Relaxed structures from a DFT study of interstitial F in a stack of monoclinic HfO2(010) between Pt(111) electrodes

They can include metastable forms and reference structures, such as a clean host or a free molecule. Learned potentials proposed many of the starting structures, and made any amorphous part.

A periodic cell (FHf56O112Pt80), relaxed in r2SCAN:
249
Lattice="10.9768 0 0 3.1423 9.7328 0 -0.1696 0.1661 30.4492" pbc="T T T"
Pt 7.567 2.164 0.05
Pt 10.306 2.295 0.041
Pt 9.071 4.78 0.034
Pt 10.577 7.22 0.034
Pt 6.668 9.635 -0.002
Pt 9.352 9.596 0.008
Pt 5.154 7.121 0.093
Pt 12.013 9.549 0.059
Pt 3.809 9.646 0.105
Pt 2.36 7.149 0.185
Pt 3.486 1.436 2.243
Pt 4.935 3.833 2.226
Pt 2.195 3.877 2.22
Pt 0.747 1.48 2.304
Pt 7.699 3.833 2.296
Pt 10.441 3.875 2.307
Pt 3.719 6.269 2.293
Pt 6.462 6.271 2.253
Pt 9.185 6.299 2.324
Pt 7.926 8.728 2.342
Pt 5.177 8.77 2.303
Pt 6.188 1.416 2.357
Pt 8.965 1.427 2.421
Pt 11.932 6.328 2.375
Pt 10.657 8.761 2.427
Pt 13.411 8.757 2.429
Pt 3.575 2.99 4.497
Pt 5.067 5.427 4.517
Pt 7.806 5.44 4.529
Pt 6.537 7.878 4.547
Pt 2.115 0.573 4.602
Pt 4.851 0.566 4.633
Pt 6.327 2.976 4.566
Pt 9.074 3.006 4.633
Pt 11.816 3.001 4.589
Pt 2.345 5.435 4.566
Pt 10.566 5.449 4.593
Pt 3.811 7.875 4.636
Pt 9.31 7.902 4.609
Pt 7.624 0.585 4.744
Pt 10.363 0.571 4.7
Pt 12.072 7.888 4.685
Pt 6.478 4.596 6.748
Pt 4.94 2.136 6.835
Pt 3.693 4.603 6.766
Pt 9.198 4.57 6.827
Pt 11.924 4.607 6.825
Pt 5.201 7.048 6.814
Pt 7.947 7.027 6.777
Pt 2.213 2.13 6.873
Pt 10.446 2.095 6.931
Pt 10.692 7.081 6.858
Pt 6.633 9.41 6.912
Pt 7.749 2.19 6.978
Pt 2.506 7.057 6.97
Pt 3.898 9.442 6.975
Pt 9.372 9.471 6.986
Pt 12.133 9.452 7.071
Pt 2.377 3.81 9.031
Pt 5.102 3.812 8.958
Pt 6.546 6.186 9.046
Pt 3.543 1.221 9.145
Pt 10.573 3.686 9.125
Pt 9.337 6.173 9.056
Pt 12.052 6.236 9.12
Pt 0.75 1.183 9.228
Pt 6.36 1.401 9.153
Pt 3.827 6.267 9.226
Pt 7.942 8.481 9.244
Pt 7.86 3.843 9.284
Pt 10.747 8.669 9.294
Pt 5.201 8.569 9.405
Pt 9.058 1.337 9.555
Pt 13.46 8.596 9.551
O 6.373 1.766 11.119
O 2.353 3.84 11.057
O 3.598 0.923 11.152
O 0.902 1.382 11.249
O 4.379 5.984 11.194
O 7.603 4.412 11.377
O 7.857 7.879 11.363
O 10.316 8.78 11.374
F 10.486 5.17 11.48
Hf 11.459 3.299 11.694
Hf 6.365 6.155 11.801
Hf 5.357 0.236 11.965
Hf 12.355 8.835 11.972
Hf 7.919 2.566 12.245
Hf 9.622 6.948 12.288
Hf 5.21 9.743 12.252
Hf 3.479 4.68 12.488
O 9.96 2.535 12.85
O 11.709 7.185 12.81
O 5.49 4.788 13.049
O 3.053 9.052 13.201
O 8.533 0.508 13.322
O 5.439 7.784 13.26
O 3.803 0.104 13.352
O 1.429 4.135 13.388
O 7.757 6.463 13.407
O 6.195 1.622 13.466
O 3.821 3.025 13.619
O 9.26 8.591 13.63
O 1.438 1.299 13.723
O 10.054 5.625 13.783
O 3.022 6.101 13.789
O 7.749 3.554 13.964
Hf 10.397 1.105 14.36
Hf 5.689 3.406 14.547
Hf 11.963 5.885 14.508
Hf 7.278 8.242 14.506
Hf 3.864 7.625 14.814
Hf 6.995 0.299 14.942
Hf 2.294 2.718 14.944
Hf 8.534 5.124 15.016
O 11.183 2.594 15.539
O 12.791 7.504 15.472
O 6.478 4.998 15.634
O 8.174 9.761 15.684
O 8.883 0.849 15.887
O 5.734 8.128 15.903
O 3.409 9.4 15.941
O 1.849 4.503 16.015
O 6.534 2.033 16.089
O 4.203 3.256 16.069
O 10.517 5.692 16.126
O 8.11 6.923 16.067
O 2.61 1.317 16.384
O 4.131 6.261 16.384
O 10.475 8.594 16.362
O 8.872 3.787 16.495
Hf 12.48 8.784 17.015
Hf 4.63 1.436 17.096
Hf 10.913 3.892 17.095
Hf 6.165 6.349 17.087
Hf 8.072 2.239 17.541
Hf 3.374 4.689 17.502
Hf 9.669 7.095 17.526
Hf 4.919 9.534 17.477
O 10.097 2.348 18.179
O 5.374 4.835 18.206
O 11.7 7.252 18.163
O 6.938 9.654 18.184
O 1.475 4.092 18.538
O 3.034 8.962 18.498
O 8.506 0.429 18.595
O 6.155 1.653 18.591
O 3.815 2.873 18.644
O 7.729 6.524 18.564
O 5.366 7.748 18.605
O 10.097 5.307 18.679
O 1.474 1.147 18.973
O 7.729 3.581 19.019
O 3.036 6.024 19.007
O 9.331 8.45 19.018
Hf 10.423 1 19.649
Hf 5.706 3.46 19.671
Hf 11.99 5.897 19.658
Hf 7.293 8.317 19.662
Hf 6.974 0.265 20.095
Hf 2.283 2.674 20.083
Hf 8.547 5.13 20.115
Hf 3.841 7.561 20.08
O 4.952 0.123 20.766
O 11.241 2.528 20.751
O 6.521 4.979 20.789
O 12.783 7.444 20.755
O 8.88 0.828 21.109
O 4.185 3.271 21.14
O 5.757 8.13 21.117
O 1.817 4.478 21.189
O 10.459 5.734 21.157
O 8.1 6.916 21.24
O 3.411 9.357 21.193
O 6.517 2.043 21.271
O 8.9 3.735 21.54
O 2.636 1.32 21.574
O 4.172 6.206 21.56
O 10.422 8.67 21.624
Hf 10.888 3.896 22.214
Hf 6.185 6.353 22.248
Hf 12.466 8.792 22.244
Hf 4.643 1.474 22.271
Hf 3.346 4.66 22.645
Hf 8.067 2.223 22.703
Hf 9.651 7.136 22.696
Hf 4.948 9.532 22.666
O 10.093 2.375 23.349
O 5.334 4.854 23.382
O 11.671 7.264 23.376
O 7.012 9.656 23.375
O 3.798 2.881 23.737
O 1.437 4.075 23.717
O 10.072 5.306 23.726
O 5.379 7.738 23.738
O 3.03 8.928 23.687
O 8.496 0.44 23.781
O 7.739 6.603 23.753
O 6.168 1.629 23.865
O 7.67 3.68 24.015
O 2.976 6.024 24.11
O 1.508 1.131 24.156
O 9.413 8.4 24.347
Hf 10.431 0.997 24.799
Hf 5.677 3.465 24.808
Hf 11.957 5.851 24.786
Hf 7.352 8.374 24.877
Hf 8.513 5.165 25.17
Hf 3.885 7.489 25.186
Hf 2.307 2.693 25.286
Hf 7.045 0.245 25.445
O 6.565 4.957 25.893
O 11.287 2.428 25.975
O 8.174 9.834 26.063
O 8.928 0.718 26.218
O 4.201 3.135 26.223
O 10.354 5.688 26.189
O 12.861 7.189 26.151
O 5.756 8.123 26.196
O 3.419 9.22 26.244
O 8.923 3.548 26.317
O 1.745 4.428 26.373
O 4.252 6.037 26.634
O 8.08 6.901 26.599
O 6.554 2.028 26.715
O 2.604 1.345 26.782
O 10.592 8.533 27.077
Hf 10.699 3.8 27.33
Hf 6.199 6.31 27.426
Hf 4.563 1.528 27.463
Hf 12.663 8.956 27.474
Hf 4.989 9.435 27.737
Hf 2.623 5.646 27.796
Hf 9.784 6.839 27.907
Hf 7.765 3.174 27.976
O 6.308 4.564 28.402
O 8.939 4.957 28.368
O 11.496 5.446 28.378
O 6.901 9.613 28.441
O 9.696 2.477 28.484
O 5.025 7.536 28.549
O 2.214 7.394 28.623
O 3.222 9.87 28.568
Pt 4.705 2.385 30.113
Pt 3.4 4.78 30.188
Pt 1.973 2.463 30.299
Pt 6.084 4.747 30.437
Pt 11.692 4.904 30.433
Pt 7.731 7.342 30.352

A periodic cell (FHf56O112Pt80), relaxed in r2SCAN:
249
Lattice="10.9768 0 0 3.1423 9.7328 0 -0.1696 0.1661 30.4492" pbc="T T T"
Pt 7.541 2.152 0.034
Pt 10.278 2.277 0.039
Pt 6.236 4.566 0.003
Pt 11.836 4.725 0
Pt 9.049 4.767 0.042
Pt 10.558 7.2 0.046
Pt 11.989 9.534 0.045
Pt 6.646 9.621 0.009
Pt 9.328 9.58 0.024
Pt 5.144 7.107 0.101
Pt 3.795 9.631 0.112
Pt 2.345 7.148 0.189
Pt 3.465 1.434 2.262
Pt 0.723 1.484 2.311
Pt 4.929 3.834 2.252
Pt 7.69 3.845 2.298
Pt 2.186 3.881 2.251
Pt 10.44 3.896 2.319
Pt 3.703 6.267 2.31
Pt 6.445 6.278 2.278
Pt 5.147 8.773 2.309
Pt 6.168 1.411 2.353
Pt 8.944 1.425 2.381
Pt 9.169 6.295 2.362
Pt 11.91 6.318 2.4
Pt 7.895 8.72 2.365
Pt 10.62 8.741 2.432
Pt 13.373 8.736 2.417
Pt 3.56 2.998 4.516
Pt 5.047 5.434 4.54
Pt 2.087 0.576 4.61
Pt 4.821 0.559 4.639
Pt 10.322 0.576 4.641
Pt 6.32 2.995 4.567
Pt 9.072 3.045 4.592
Pt 11.8 3.014 4.617
Pt 2.323 5.432 4.598
Pt 7.8 5.463 4.583
Pt 3.769 7.87 4.641
Pt 6.5 7.875 4.576
Pt 7.582 0.563 4.672
Pt 10.549 5.45 4.689
Pt 9.271 7.876 4.661
Pt 12.028 7.862 4.708
Pt 4.917 2.141 6.828
Pt 7.694 2.208 6.832
Pt 3.682 4.601 6.802
Pt 6.471 4.633 6.776
Pt 5.16 7.039 6.84
Pt 2.213 2.145 6.881
Pt 10.462 2.21 6.871
Pt 11.912 4.615 6.926
Pt 7.945 7.014 6.89
Pt 3.844 9.439 6.915
Pt 6.593 9.395 6.917
Pt 9.173 4.597 6.981
Pt 2.434 7.003 7.007
Pt 10.639 7.023 6.991
Pt 9.335 9.449 6.975
Pt 12.091 9.412 6.95
Pt 9.088 1.444 8.997
Pt 5.135 3.832 8.97
Pt 0.776 1.247 9.132
Pt 3.549 1.243 9.136
Pt 6.335 1.409 9.086
Pt 2.384 3.821 9.096
Pt 6.516 6.206 9.111
Pt 7.949 3.987 9.339
Pt 12.052 6.229 9.332
Pt 3.8 6.264 9.255
Pt 7.896 8.471 9.283
Pt 10.664 8.613 9.275
Pt 5.167 8.585 9.37
Pt 13.423 8.611 9.427
Pt 10.639 3.834 9.469
Pt 9.39 6.216 9.553
O 6.378 1.801 11.063
O 2.418 3.68 11.114
O 3.577 0.955 11.152
F 8.973 1.095 11.21
O 0.823 1.219 11.168
O 4.365 6.013 11.225
O 7.531 4.388 11.416
O 7.781 8.031 11.411
O 10.331 8.868 11.37
Hf 11.556 3.058 11.847
Hf 6.345 6.188 11.833
Hf 5.346 0.312 11.971
Hf 12.384 8.847 11.96
Hf 9.592 7.028 12.236
Hf 5.225 9.705 12.237
Hf 7.891 2.596 12.266
Hf 3.496 4.665 12.486
O 11.671 7.179 12.764
O 9.934 2.547 12.974
O 5.492 4.819 13.081
O 3.121 9.061 13.169
O 5.462 7.778 13.257
O 3.772 0.16 13.39
O 1.482 4.139 13.407
O 7.785 6.492 13.401
O 8.583 0.331 13.531
O 6.246 1.643 13.451
O 10.072 5.455 13.49
O 1.406 1.453 13.558
O 3.859 3.029 13.639
O 9.246 8.63 13.619
O 3.009 6.118 13.753
O 7.744 3.561 13.993
Hf 10.397 1.075 14.394
Hf 11.949 5.892 14.413
Hf 7.293 8.274 14.508
Hf 5.711 3.426 14.574
Hf 3.868 7.601 14.812
Hf 8.587 5.142 14.939
Hf 7.027 0.301 14.963
Hf 2.316 2.731 14.953
O 12.798 7.497 15.446
O 11.23 2.553 15.576
O 6.522 5.009 15.63
O 8.189 9.757 15.7
O 5.748 8.12 15.903
O 3.431 9.387 15.916
O 8.909 0.878 15.969
O 1.855 4.512 16.007
O 10.495 5.698 15.975
O 8.136 6.928 16.043
O 6.544 2.041 16.09
O 4.213 3.26 16.085
O 2.634 1.288 16.343
O 4.148 6.246 16.367
O 10.498 8.59 16.355
O 8.896 3.803 16.464
Hf 12.497 8.771 17.005
Hf 4.645 1.436 17.098
Hf 10.92 3.904 17.062
Hf 6.189 6.345 17.077
Hf 8.1 2.253 17.53
Hf 3.378 4.69 17.499
Hf 9.672 7.099 17.506
Hf 4.938 9.529 17.471
O 11.712 7.229 18.128
O 10.114 2.381 18.189
O 5.384 4.837 18.2
O 6.944 9.662 18.191
O 1.48 4.093 18.529
O 3.049 8.961 18.482
O 8.527 0.432 18.602
O 6.171 1.656 18.589
O 3.822 2.873 18.641
O 10.105 5.32 18.631
O 7.742 6.529 18.552
O 5.379 7.749 18.602
O 1.482 1.152 18.955
O 7.739 3.594 19.01
O 3.047 6.027 19
O 9.345 8.451 18.995
Hf 10.434 1.003 19.636
Hf 12.001 5.893 19.644
Hf 5.719 3.463 19.664
Hf 7.305 8.316 19.659
Hf 6.991 0.266 20.087
Hf 2.292 2.672 20.078
Hf 8.561 5.13 20.102
Hf 3.854 7.559 20.076
O 12.791 7.445 20.738
O 4.969 0.116 20.762
O 11.256 2.52 20.753
O 6.537 4.98 20.784
O 8.895 0.828 21.108
O 4.197 3.268 21.137
O 10.468 5.725 21.132
O 5.77 8.126 21.115
O 1.829 4.477 21.181
O 8.114 6.914 21.233
O 3.423 9.355 21.183
O 6.529 2.04 21.265
O 8.911 3.732 21.531
O 2.65 1.313 21.563
O 4.182 6.203 21.555
O 10.435 8.663 21.611
Hf 10.898 3.892 22.208
Hf 6.196 6.349 22.246
Hf 12.478 8.79 22.235
Hf 4.655 1.469 22.265
Hf 3.356 4.656 22.642
Hf 8.079 2.22 22.699
Hf 9.662 7.136 22.691
Hf 4.958 9.529 22.662
O 10.102 2.374 23.348
O 5.343 4.851 23.381
O 11.681 7.257 23.365
O 7.022 9.653 23.372
O 3.807 2.876 23.733
O 1.446 4.071 23.712
O 10.081 5.305 23.716
O 7.747 6.599 23.749
O 5.388 7.736 23.737
O 3.04 8.924 23.68
O 8.505 0.434 23.775
O 6.178 1.625 23.861
O 7.678 3.679 24.008
O 2.985 6.02 24.106
O 1.517 1.127 24.151
O 9.421 8.398 24.339
Hf 10.439 0.99 24.795
Hf 5.685 3.458 24.806
Hf 11.967 5.847 24.781
Hf 7.359 8.37 24.876
Hf 8.521 5.162 25.166
Hf 3.892 7.484 25.187
Hf 2.316 2.686 25.285
Hf 7.052 0.24 25.444
O 6.577 4.943 25.901
O 11.295 2.421 25.974
O 12.868 7.183 26.148
O 8.182 9.826 26.064
O 8.935 0.71 26.212
O 4.208 3.125 26.221
O 10.361 5.682 26.184
O 5.763 8.117 26.197
O 3.425 9.214 26.244
O 8.929 3.544 26.313
O 1.752 4.423 26.37
O 4.258 6.03 26.633
O 8.088 6.898 26.594
O 6.56 2.024 26.714
O 2.611 1.336 26.781
O 10.597 8.527 27.074
Hf 10.702 3.793 27.325
Hf 6.205 6.306 27.427
Hf 4.567 1.52 27.466
Hf 12.667 8.956 27.48
Hf 4.994 9.427 27.741
Hf 2.626 5.641 27.796
Hf 9.794 6.832 27.905
Hf 7.761 3.184 27.973
O 6.296 4.564 28.413
O 8.93 4.964 28.367
O 11.496 5.433 28.381
O 9.691 2.481 28.48
O 6.899 9.611 28.45
O 2.204 7.383 28.623
O 5.025 7.525 28.552
O 3.227 9.867 28.569
Pt 4.679 2.378 30.125
Pt 3.376 4.773 30.196
Pt 1.949 2.454 30.332
Pt 7.714 7.331 30.374

A periodic cell (FHf56O112Pt80), relaxed in r2SCAN:
249
Lattice="10.9768 0 0 3.1423 9.7328 0 -0.1696 0.1661 30.4492" pbc="T T T"
Pt 7.552 2.166 0.048
Pt 11.855 4.741 -0.003
Pt 9.335 9.595 0.035
Pt 10.296 2.292 0.053
Pt 9.062 4.772 0.058
Pt 5.138 7.117 0.084
Pt 10.558 7.215 0.054
Pt 3.799 9.642 0.093
Pt 11.993 9.553 0.087
Pt 2.342 7.159 0.187
Pt 3.477 1.456 2.23
Pt 4.929 3.845 2.225
Pt 2.181 3.894 2.228
Pt 0.727 1.502 2.299
Pt 7.694 3.845 2.317
Pt 10.429 3.897 2.346
Pt 3.7 6.276 2.291
Pt 6.448 6.273 2.254
Pt 7.912 8.733 2.343
Pt 5.161 8.789 2.267
Pt 6.181 1.424 2.368
Pt 8.95 1.442 2.436
Pt 9.171 6.304 2.368
Pt 11.908 6.33 2.409
Pt 13.379 8.761 2.415
Pt 10.631 8.758 2.461
Pt 2.098 0.585 4.546
Pt 3.562 2.992 4.489
Pt 5.05 5.412 4.508
Pt 6.516 7.868 4.512
Pt 4.839 0.556 4.627
Pt 6.318 2.973 4.565
Pt 11.803 3.02 4.613
Pt 2.317 5.433 4.588
Pt 7.8 5.445 4.579
Pt 3.775 7.872 4.576
Pt 10.341 0.591 4.687
Pt 9.064 3.025 4.678
Pt 10.543 5.449 4.695
Pt 9.29 7.886 4.665
Pt 12.035 7.886 4.724
Pt 7.603 0.588 4.756
Pt 6.466 4.549 6.75
Pt 5.166 6.958 6.717
Pt 4.938 2.106 6.824
Pt 3.665 4.547 6.768
Pt 7.959 6.995 6.842
Pt 3.837 9.422 6.84
Pt 6.626 9.394 6.814
Pt 2.201 2.112 6.856
Pt 11.896 4.573 6.929
Pt 7.754 2.187 6.998
Pt 10.439 2.155 6.979
Pt 9.185 4.58 6.99
Pt 2.43 6.988 6.972
Pt 10.659 7.033 7
Pt 9.363 9.445 7.002
Pt 12.104 9.454 7.053
Pt 5.161 8.525 8.935
Pt 5.11 3.75 8.952
Pt 6.552 6.134 9.014
Pt 3.57 1.189 9.108
Pt 6.369 1.367 9.148
Pt 2.348 3.723 9.085
Pt 0.727 1.196 9.151
Pt 3.769 6.16 9.151
Pt 7.961 8.413 9.225
Pt 12.036 6.139 9.301
Pt 10.686 8.576 9.329
Pt 7.894 3.865 9.371
Pt 13.396 8.547 9.427
Pt 9.053 1.305 9.548
Pt 10.586 3.722 9.474
Pt 9.385 6.126 9.517
O 3.552 0.81 11.134
O 6.33 1.779 11.107
O 2.46 3.602 11.107
O 4.422 5.746 11.084
F 5.237 8.088 11.125
O 0.888 1.101 11.179
O 7.475 4.385 11.407
O 7.837 7.965 11.382
O 10.326 8.868 11.395
Hf 11.608 2.969 11.802
Hf 6.324 6.196 11.81
Hf 12.375 8.854 11.936
Hf 5.322 0.265 11.985
Hf 7.906 2.554 12.218
Hf 9.588 7.007 12.225
Hf 5.238 9.692 12.394
Hf 3.491 4.643 12.493
O 11.689 7.187 12.74
O 9.935 2.48 12.852
O 5.471 4.874 13.132
O 3.086 9.072 13.2
O 8.542 0.461 13.347
O 3.812 0.143 13.444
O 1.473 4.129 13.379
O 7.779 6.479 13.397
O 6.213 1.635 13.466
O 10.077 5.452 13.482
O 5.471 7.779 13.506
O 1.387 1.479 13.598
O 3.854 3.018 13.644
O 9.252 8.601 13.635
O 3.004 6.137 13.726
O 7.757 3.549 13.943
Hf 10.381 1.083 14.373
Hf 11.951 5.885 14.392
Hf 5.717 3.428 14.559
Hf 7.295 8.235 14.573
Hf 7.004 0.304 14.938
Hf 8.586 5.128 14.924
Hf 3.865 7.578 14.87
Hf 2.311 2.745 14.97
O 12.776 7.483 15.454
O 11.203 2.572 15.552
O 6.541 4.987 15.652
O 8.204 9.749 15.73
O 8.893 0.851 15.891
O 3.427 9.386 15.926
O 1.852 4.517 16.006
O 10.491 5.692 15.965
O 5.773 8.122 16.019
O 6.547 2.039 16.087
O 4.217 3.262 16.087
O 8.145 6.905 16.051
O 2.624 1.296 16.353
O 8.893 3.789 16.448
O 4.152 6.224 16.382
O 10.493 8.593 16.351
Hf 12.488 8.769 16.999
Hf 4.642 1.439 17.104
Hf 10.912 3.908 17.056
Hf 6.196 6.324 17.103
Hf 8.091 2.256 17.525
Hf 3.372 4.676 17.514
Hf 9.677 7.101 17.504
Hf 4.937 9.522 17.486
O 11.71 7.229 18.128
O 10.11 2.368 18.167
O 5.372 4.831 18.223
O 6.939 9.678 18.216
O 1.474 4.089 18.526
O 3.043 8.956 18.485
O 8.519 0.434 18.58
O 6.166 1.658 18.592
O 3.816 2.87 18.649
O 10.102 5.316 18.625
O 7.743 6.529 18.56
O 5.379 7.741 18.634
O 1.475 1.152 18.968
O 7.738 3.593 19.001
O 3.04 6.025 19.003
O 9.34 8.451 18.994
Hf 10.429 1.002 19.631
Hf 11.997 5.892 19.643
Hf 5.715 3.457 19.676
Hf 7.299 8.318 19.668
Hf 6.986 0.265 20.084
Hf 2.284 2.668 20.084
Hf 8.559 5.13 20.103
Hf 3.849 7.558 20.083
O 11.244 2.525 20.748
O 12.783 7.442 20.741
O 4.969 0.115 20.77
O 6.539 4.976 20.788
O 8.887 0.826 21.097
O 4.193 3.267 21.142
O 10.461 5.725 21.129
O 5.769 8.13 21.13
O 1.822 4.476 21.182
O 8.11 6.913 21.234
O 3.416 9.356 21.184
O 6.526 2.04 21.267
O 8.905 3.732 21.53
O 2.644 1.314 21.569
O 4.18 6.2 21.555
O 10.431 8.664 21.609
Hf 10.892 3.894 22.207
Hf 6.193 6.349 22.248
Hf 12.471 8.791 22.234
Hf 4.65 1.469 22.271
Hf 3.35 4.657 22.643
Hf 8.073 2.222 22.699
Hf 9.656 7.139 22.693
Hf 4.952 9.528 22.665
O 10.097 2.375 23.343
O 5.338 4.849 23.378
O 11.675 7.259 23.365
O 7.014 9.657 23.377
O 3.801 2.878 23.735
O 1.439 4.073 23.711
O 10.075 5.307 23.716
O 7.744 6.603 23.75
O 5.383 7.734 23.738
O 3.034 8.925 23.679
O 8.5 0.437 23.772
O 6.173 1.628 23.862
O 7.675 3.678 24.011
O 2.978 6.022 24.105
O 1.509 1.132 24.151
O 9.416 8.401 24.339
Hf 10.434 0.994 24.793
Hf 5.679 3.463 24.807
Hf 11.959 5.848 24.781
Hf 7.354 8.372 24.878
Hf 8.516 5.165 25.169
Hf 3.888 7.484 25.184
Hf 2.309 2.691 25.285
Hf 7.045 0.244 25.444
O 6.564 4.961 25.885
O 11.286 2.428 25.971
O 12.861 7.189 26.143
O 8.178 9.831 26.062
O 8.929 0.717 26.21
O 4.202 3.131 26.22
O 10.356 5.685 26.185
O 5.757 8.123 26.195
O 3.421 9.217 26.237
O 8.92 3.55 26.32
O 1.747 4.428 26.37
O 4.249 6.033 26.63
O 8.083 6.899 26.599
O 6.556 2.028 26.716
O 2.605 1.341 26.777
O 10.592 8.53 27.076
Hf 10.698 3.796 27.33
Hf 6.198 6.309 27.422
Hf 4.564 1.526 27.463
Hf 12.662 8.949 27.461
Hf 4.985 9.436 27.738
Hf 2.619 5.645 27.798
Hf 9.788 6.832 27.915
Hf 7.764 3.177 27.983
O 6.306 4.565 28.4
O 8.934 4.963 28.377
O 11.491 5.439 28.382
O 6.9 9.612 28.439
O 9.693 2.485 28.491
O 5.014 7.532 28.54
O 2.19 7.39 28.623
O 3.21 9.871 28.558
Pt 4.69 2.383 30.116
Pt 3.39 4.783 30.191
Pt 1.957 2.469 30.295
Pt 6.072 4.746 30.438
Pt 7.717 7.331 30.369
Pt 6.475 9.791 30.439
